Relaxed structures: P212121 KAs(010) on P63mc ZnO(0001)A

1 cell of KAs(010) on 8 of ZnO(0001)A, with [100] along [11-20]; the film is strained by +1.0% and −3.1% in the plane and +1.1% along its normal. The learned potential PET-MAD placed the film on the substrate, for up to three pairs of terminations. DFT then relaxed up to 6 Å on each side of the interface, with the rest of the substrate held and the rest of the film rigid, and the same atoms of each slab alone.

The interface (28 As, 28 K, 72 O and 72 Zn atoms), relaxed in r2SCAN+rVV10:
200
Lattice="6.4641 0 0 0 11.1961 0 0 0 61.44" pbc="T T F"
Zn 4.852 2.805 6.915
Zn 1.62 8.403 6.915
O 4.848 1.049 7.748
O 6.37 3.686 7.75
O 1.616 6.647 7.748
O 3.138 9.284 7.75
O 1.618 0.936 7.831
O 3.323 3.683 7.752
O 4.85 6.534 7.831
O 0.091 9.281 7.752
Zn 1.617 4.669 8.153
Zn 4.849 10.267 8.153
Zn 0.112 1.801 8.524
Zn 3.119 1.805 8.522
Zn 4.846 4.797 8.527
Zn 3.344 7.399 8.524
Zn 6.351 7.403 8.522
Zn 1.614 10.395 8.527
O 1.617 4.664 10.227
O 4.849 10.262 10.227
O 3.227 1.868 10.47
O 6.459 1.868 10.468
O 4.847 4.663 10.47
O 3.227 7.466 10.468
O 6.46 7.466 10.47
O 1.615 10.261 10.47
Zn 4.846 0.889 11.017
Zn 0.038 3.752 11.019
Zn 3.193 3.752 11.019
Zn 1.614 6.487 11.017
Zn 3.27 9.35 11.019
Zn 6.425 9.35 11.019
Zn 1.614 0.933 11.061
Zn 4.846 6.531 11.061
O 1.616 0.933 13.004
O 4.848 0.933 13.004
O 0 3.732 13.004
O 3.232 3.732 13.004
O 1.616 6.531 13.004
O 4.848 6.531 13.004
O 0 9.33 13.004
O 3.232 9.33 13.004
Zn 0 1.866 13.629
Zn 3.232 1.866 13.629
Zn 1.616 4.665 13.629
Zn 4.848 4.665 13.629
Zn 0 7.464 13.629
Zn 3.232 7.464 13.629
Zn 1.616 10.263 13.629
Zn 4.848 10.263 13.629
O 0 1.866 15.605
O 3.232 1.866 15.605
O 1.616 4.665 15.605
O 4.848 4.665 15.605
O 0 7.464 15.605
O 3.232 7.464 15.605
O 1.616 10.263 15.605
O 4.848 10.263 15.605
Zn 1.616 0.933 16.23
Zn 4.848 0.933 16.23
Zn 0 3.732 16.23
Zn 3.232 3.732 16.23
Zn 1.616 6.531 16.23
Zn 4.848 6.531 16.23
Zn 0 9.33 16.23
Zn 3.232 9.33 16.23
O 1.616 0.933 18.206
O 4.848 0.933 18.206
O 0 3.732 18.206
O 3.232 3.732 18.206
O 1.616 6.531 18.206
O 4.848 6.531 18.206
O 0 9.33 18.206
O 3.232 9.33 18.206
Zn 0 1.866 18.831
Zn 3.232 1.866 18.831
Zn 1.616 4.665 18.831
Zn 4.848 4.665 18.831
Zn 0 7.464 18.831
Zn 3.232 7.464 18.831
Zn 1.616 10.263 18.831
Zn 4.848 10.263 18.831
O 0 1.866 20.806
O 3.232 1.866 20.806
O 1.616 4.665 20.806
O 4.848 4.665 20.806
O 0 7.464 20.806
O 3.232 7.464 20.806
O 1.616 10.263 20.806
O 4.848 10.263 20.806
Zn 1.616 0.933 21.432
Zn 4.848 0.933 21.432
Zn 0 3.732 21.432
Zn 3.232 3.732 21.432
Zn 1.616 6.531 21.432
Zn 4.848 6.531 21.432
Zn 0 9.33 21.432
Zn 3.232 9.33 21.432
O 1.616 0.933 23.407
O 4.848 0.933 23.407
O 0 3.732 23.407
O 3.232 3.732 23.407
O 1.616 6.531 23.407
O 4.848 6.531 23.407
O 0 9.33 23.407
O 3.232 9.33 23.407
Zn 0 1.866 24.033
Zn 3.232 1.866 24.033
Zn 1.616 4.665 24.033
Zn 4.848 4.665 24.033
Zn 0 7.464 24.033
Zn 3.232 7.464 24.033
Zn 1.616 10.263 24.033
Zn 4.848 10.263 24.033
O 3.233 1.877 26.041
O 1.572 4.687 25.989
O 4.828 4.662 25.977
O 0.025 7.48 25.969
O 3.24 7.457 25.982
O 4.849 10.229 25.986
O 6.452 1.867 26.053
O 1.646 10.222 26.054
Zn 1.615 0.901 26.505
Zn 4.835 0.849 26.623
Zn 3.192 3.823 26.631
Zn 4.876 6.544 26.554
Zn 6.444 3.809 26.682
Zn 1.619 6.547 26.681
Zn 3.309 9.262 26.73
Zn 6.424 9.29 26.696
O 4.95 6.556 28.479
O 4.802 0.879 28.624
O 6.244 3.67 28.621
O 3.178 3.755 28.577
O 1.639 6.717 28.577
O 6.459 9.357 28.639
O 1.62 0.897 28.672
Zn 3.261 1.921 28.738
O 3.287 9.258 28.704
Zn 6.42 1.826 28.751
Zn 1.663 10.141 28.808
Zn 4.734 4.715 29.217
Zn 3.303 7.383 29.221
Zn 0.04 7.512 29.269
K 1.434 4.782 30.099
K 4.875 10.251 30.414
As 4.155 6.014 31.263
As 6.111 7.494 31.781
K 5.972 4.013 32.915
K 2.308 1.533 33.005
As 2.792 4.957 33.041
As 1.152 6.715 33.49
As 5.479 1.121 34.15
K 4.23 7.497 34.468
K 0.644 9.611 34.708
As 3.811 10.716 35.052
As 0.57 2.108 35.833
K 3.801 3.266 36.019
K 1.053 5.548 36.421
As 2.267 0.483 36.714
As 4.31 6.094 37.571
K 5.526 11.146 37.865
K 2.778 8.869 38.214
As 6.009 7.742 38.349
As 2.788 5.163 39.287
K 6.008 4.036 39.419
K 2.295 1.763 39.764
As 1.079 6.812 40.067
As 5.51 1.22 40.924
K 4.284 7.364 41.219
K 0.569 9.629 41.563
As 3.799 10.771 41.692
As 0.578 2.138 42.648
K 3.809 3.269 42.772
K 1.053 5.548 43.126
As 2.267 0.483 43.419
As 4.31 6.094 44.276
K 5.526 11.146 44.57
K 2.778 8.869 44.919
As 6.009 7.742 45.054
As 2.788 5.163 45.992
K 6.008 4.036 46.124
K 2.295 1.763 46.469
As 1.079 6.812 46.772
As 5.51 1.22 47.629
K 4.284 7.364 47.924
K 0.569 9.629 48.269
As 3.787 10.765 48.414
As 0.577 2.141 49.343
K 3.806 3.262 49.52
K 1.118 5.559 49.767
As 2.284 0.496 50.159
As 4.477 6.079 50.913
K 5.572 11.12 51.201
K 2.778 8.764 51.506
As 6.104 7.739 51.789
As 2.901 5.093 52.527
K 6.265 3.877 52.642
As 1.234 6.725 53.468
K 4.528 6.986 54.547

The strained slab of P212121 KAs(010) alone (28 As and 28 K atoms), relaxed in r2SCAN+rVV10:
56
Lattice="6.4641 0 0 0 11.1961 0 0 0 38.4" pbc="T T F"
K 1.272 5.9 6.838
As 4.448 6.157 7.881
As 6.11 7.788 8.83
K 3.027 9.004 8.771
As 2.862 5.132 9.559
K 5.991 4.107 9.845
K 2.332 1.807 10.189
As 1.221 6.784 10.448
As 5.496 1.191 11.217
K 4.336 7.306 11.599
K 0.539 9.617 11.853
As 3.781 10.733 12.016
As 0.543 2.12 12.955
K 3.793 3.243 13.12
K 1.041 5.521 13.451
As 2.256 0.455 13.744
As 4.299 6.066 14.6
K 5.514 11.118 14.895
K 2.767 8.842 15.243
As 5.998 7.714 15.379
As 2.776 5.136 16.317
K 5.997 4.008 16.449
K 2.283 1.736 16.794
As 1.068 6.784 17.097
As 5.499 1.192 17.954
K 4.272 7.336 18.249
K 0.558 9.601 18.593
As 3.788 10.743 18.721
As 0.567 2.11 19.677
K 3.798 3.241 19.802
K 1.041 5.521 20.156
As 2.256 0.455 20.449
As 4.299 6.066 21.305
K 5.514 11.118 21.6
K 2.767 8.842 21.948
As 5.998 7.714 22.084
As 2.776 5.136 23.022
K 5.997 4.008 23.154
K 2.283 1.736 23.499
As 1.068 6.784 23.802
As 5.499 1.192 24.659
K 4.272 7.336 24.954
K 0.558 9.601 25.298
As 3.776 10.737 25.444
As 0.565 2.113 26.373
K 3.795 3.234 26.549
K 1.106 5.531 26.796
As 2.273 0.468 27.189
As 4.466 6.051 27.943
K 5.561 11.092 28.231
K 2.767 8.736 28.536
As 6.093 7.711 28.819
As 2.889 5.065 29.557
K 6.253 3.85 29.672
As 1.223 6.697 30.497
K 4.517 6.958 31.577

The interface (28 As, 28 K, 72 O and 72 Zn atoms), relaxed in r2SCAN+rVV10:
200
Lattice="6.4641 0 0 0 11.1961 0 0 0 60.48" pbc="T T F"
O 1.612 0.902 6.73
O 6.432 3.749 6.736
O 3.259 3.75 6.733
O 4.845 6.5 6.73
O 0.027 9.348 6.733
O 3.2 9.347 6.736
Zn 4.846 4.667 7.239
Zn 1.614 10.265 7.239
Zn 0.236 2.005 7.312
Zn 2.99 2.005 7.308
Zn 1.613 4.393 7.302
Zn 3.468 7.602 7.312
Zn 6.222 7.603 7.308
Zn 4.845 9.991 7.302
O 3.242 1.861 9.247
O 1.615 4.678 9.244
O 0.01 7.459 9.247
O 4.848 10.276 9.244
O 6.452 1.861 9.251
O 4.847 4.666 9.288
O 3.22 7.459 9.251
O 1.615 10.264 9.288
Zn 1.615 0.912 9.887
Zn 4.846 0.931 9.89
Zn 3.249 3.742 9.885
Zn 6.445 3.743 9.886
Zn 1.614 6.529 9.89
Zn 4.847 6.51 9.887
Zn 0.017 9.341 9.885
Zn 3.213 9.341 9.886
O 1.616 0.933 11.857
O 4.848 0.933 11.857
O 0 3.732 11.857
O 3.232 3.732 11.857
O 1.616 6.531 11.857
O 4.848 6.531 11.857
O 0 9.33 11.857
O 3.232 9.33 11.857
Zn 0 1.866 12.482
Zn 3.232 1.866 12.482
Zn 1.616 4.665 12.482
Zn 4.848 4.665 12.482
Zn 0 7.464 12.482
Zn 3.232 7.464 12.482
Zn 1.616 10.263 12.482
Zn 4.848 10.263 12.482
O 0 1.866 14.458
O 3.232 1.866 14.458
O 1.616 4.665 14.458
O 4.848 4.665 14.458
O 0 7.464 14.458
O 3.232 7.464 14.458
O 1.616 10.263 14.458
O 4.848 10.263 14.458
Zn 1.616 0.933 15.083
Zn 4.848 0.933 15.083
Zn 0 3.732 15.083
Zn 3.232 3.732 15.083
Zn 1.616 6.531 15.083
Zn 4.848 6.531 15.083
Zn 0 9.33 15.083
Zn 3.232 9.33 15.083
O 1.616 0.933 17.059
O 4.848 0.933 17.059
O 0 3.732 17.059
O 3.232 3.732 17.059
O 1.616 6.531 17.059
O 4.848 6.531 17.059
O 0 9.33 17.059
O 3.232 9.33 17.059
Zn 0 1.866 17.684
Zn 3.232 1.866 17.684
Zn 1.616 4.665 17.684
Zn 4.848 4.665 17.684
Zn 0 7.464 17.684
Zn 3.232 7.464 17.684
Zn 1.616 10.263 17.684
Zn 4.848 10.263 17.684
O 0 1.866 19.66
O 3.232 1.866 19.66
O 1.616 4.665 19.66
O 4.848 4.665 19.66
O 0 7.464 19.66
O 3.232 7.464 19.66
O 1.616 10.263 19.66
O 4.848 10.263 19.66
Zn 1.616 0.933 20.285
Zn 4.848 0.933 20.285
Zn 0 3.732 20.285
Zn 3.232 3.732 20.285
Zn 1.616 6.531 20.285
Zn 4.848 6.531 20.285
Zn 0 9.33 20.285
Zn 3.232 9.33 20.285
O 1.616 0.933 22.26
O 4.848 0.933 22.26
O 0 3.732 22.26
O 3.232 3.732 22.26
O 1.616 6.531 22.26
O 4.848 6.531 22.26
O 0 9.33 22.26
O 3.232 9.33 22.26
Zn 0 1.866 22.886
Zn 3.232 1.866 22.886
Zn 1.616 4.665 22.886
Zn 4.848 4.665 22.886
Zn 0 7.464 22.886
Zn 3.232 7.464 22.886
Zn 1.616 10.263 22.886
Zn 4.848 10.263 22.886
O 0.007 1.879 24.864
O 3.236 1.887 24.872
O 1.578 4.615 24.87
O 4.872 4.62 24.885
O 3.246 7.546 24.893
O 1.665 10.251 24.877
O 4.808 10.253 24.868
O 6.439 7.449 24.962
Zn 1.7 6.477 25.323
Zn 1.614 0.931 25.42
Zn 4.862 0.929 25.398
Zn 4.739 6.452 25.438
Zn 0.001 9.439 25.407
Zn 3.223 3.752 25.458
Zn 6.459 3.69 25.607
Zn 3.242 9.386 25.681
Zn 0.005 7.41 27.151
O 1.66 6.496 27.35
O 4.829 0.944 27.375
O 1.672 0.967 27.397
O 0.003 9.283 27.427
O 3.202 3.813 27.466
O 4.818 6.46 27.516
O 0.012 3.626 27.644
Zn 3.264 1.928 27.719
O 3.262 9.459 27.748
Zn 1.574 4.697 28.147
Zn 3.167 7.522 28.076
Zn 6.458 1.661 28.159
Zn 1.506 10.358 28.237
Zn 4.845 4.58 28.265
Zn 5.025 10.39 28.268
O 0.094 11.191 29.449
K 5.721 7.317 29.87
O 3.102 7.168 30.034
As 2.307 5.619 30.451
As 4.33 4.049 30.702
K 1.522 1.873 30.913
K 0.349 10.025 31.939
As 0.908 6.425 32.382
K 4.017 7.327 32.546
As 5.907 4.511 32.565
As 3.578 10.36 33.358
K 2.569 3.998 33.824
K 5.208 1.794 34.046
As 1.914 0.763 34.252
As 5.137 9.391 35.056
K 1.865 8.272 35.275
K 5.631 5.936 35.639
As 0.381 11.001 35.932
As 2.425 5.391 36.788
K 3.64 0.338 37.083
K 0.893 2.615 37.431
As 4.124 3.743 37.567
As 0.902 6.321 38.505
K 4.122 7.448 38.637
K 0.409 9.721 38.982
As 5.657 4.673 39.285
As 3.624 10.264 40.142
K 2.398 4.12 40.437
K 5.147 1.856 40.781
As 1.914 0.713 40.909
As 5.156 9.346 41.865
K 1.923 8.215 41.989
K 5.631 5.936 42.343
As 0.381 11.001 42.637
As 2.425 5.391 43.493
K 3.64 0.338 43.788
K 0.893 2.615 44.136
As 4.124 3.743 44.272
As 0.902 6.321 45.21
K 4.122 7.448 45.342
K 0.409 9.721 45.687
As 5.657 4.673 45.99
As 3.624 10.264 46.847
K 2.398 4.12 47.142
K 5.147 1.856 47.486
As 1.901 0.72 47.632
As 5.155 9.343 48.561
K 1.92 8.223 48.737
K 5.696 5.925 48.984
As 0.399 10.988 49.377
As 2.592 5.405 50.131
K 3.686 0.364 50.419
K 0.892 2.721 50.724
As 4.219 3.746 51.007
As 1.015 6.392 51.745
K 4.379 7.607 51.86
As 5.813 4.759 52.685
K 2.642 4.498 53.765
